Relaxed structures: Ba2MoO4

In Ba2MoO4, every Mo atom was replaced by Cr, Ru or W. Each began in the structure of Ba2MoO4, and the atoms and the lattice relaxed within its symmetry.

Ba2MoO4 (I4/mmm), relaxed in PBEsol:
{"group": "I4/mmm", "cell": {"a": 3.961, "c": 13.472}, "sites": [["Ba", "4e", 0, 0, 0.352], ["Mo", "2a", 0, 0, 0], ["O", "4c", 0, 0.5, 0], ["O", "4e", 0, 0, 0.1554]]}

Ba2MoO4 (I4/mmm), relaxed in HSE06:
{"group": "I4/mmm", "cell": {"a": 3.944, "c": 13.752}, "sites": [["Ba", "4e", 0, 0, 0.351], ["Mo", "2a", 0, 0, 0], ["O", "4c", 0, 0.5, 0], ["O", "4e", 0, 0, 0.1546]]}

Ba2CrO4 (I4/mmm), spin-polarized, relaxed in r2SCAN:
{"group": "I4/mmm", "cell": {"a": 3.938, "c": 13.264}, "sites": [["Ba", "4e", 0, 0, 0.357], ["Cr", "2a", 0, 0, 0], ["O", "4c", 0, 0.5, 0], ["O", "4e", 0, 0, 0.1455]]}

Ba2RuO4 (I4/mmm), relaxed in r2SCAN:
{"group": "I4/mmm", "cell": {"a": 3.965, "c": 13.467}, "sites": [["Ba", "4e", 0, 0, 0.3544], ["O", "4c", 0, 0.5, 0], ["O", "4e", 0, 0, 0.1536], ["Ru", "2a", 0, 0, 0]]}

Ba2RuO4 (I4/mmm), relaxed in HSE06:
{"group": "I4/mmm", "cell": {"a": 3.924, "c": 13.541}, "sites": [["Ba", "4e", 0, 0, 0.3537], ["O", "4c", 0, 0.5, 0], ["O", "4e", 0, 0, 0.1533], ["Ru", "2a", 0, 0, 0]]}

Ba2WO4 (I4/mmm), relaxed in r2SCAN:
{"group": "I4/mmm", "cell": {"a": 3.99, "c": 13.644}, "sites": [["Ba", "4e", 0, 0, 0.3512], ["O", "4c", 0, 0.5, 0], ["O", "4e", 0, 0, 0.154], ["W", "2a", 0, 0, 0]]}

Ba2WO4 (I4/mmm), relaxed in HSE06:
{"group": "I4/mmm", "cell": {"a": 3.956, "c": 13.738}, "sites": [["Ba", "4e", 0, 0, 0.3505], ["O", "4c", 0, 0.5, 0], ["O", "4e", 0, 0, 0.1546], ["W", "2a", 0, 0, 0]]}

Ba2CrO4 (I4/mmm), held on the lattice of Ba2MoO4, spin-polarized, relaxed in PBEsol:
{"group": "I4/mmm", "cell": {"a": 3.961, "c": 13.472}, "sites": [["Ba", "4e", 0, 0, 0.3599], ["Cr", "2a", 0, 0, 0], ["O", "4c", 0, 0.5, 0], ["O", "4e", 0, 0, 0.1432]]}

Ba2CrO4 (I4/mmm), held on the lattice of Ba2MoO4, spin-polarized, relaxed in r2SCAN:
{"group": "I4/mmm", "cell": {"a": 3.986, "c": 13.647}, "sites": [["Ba", "4e", 0, 0, 0.3609], ["Cr", "2a", 0, 0, 0], ["O", "4c", 0, 0.5, 0], ["O", "4e", 0, 0, 0.1412]]}
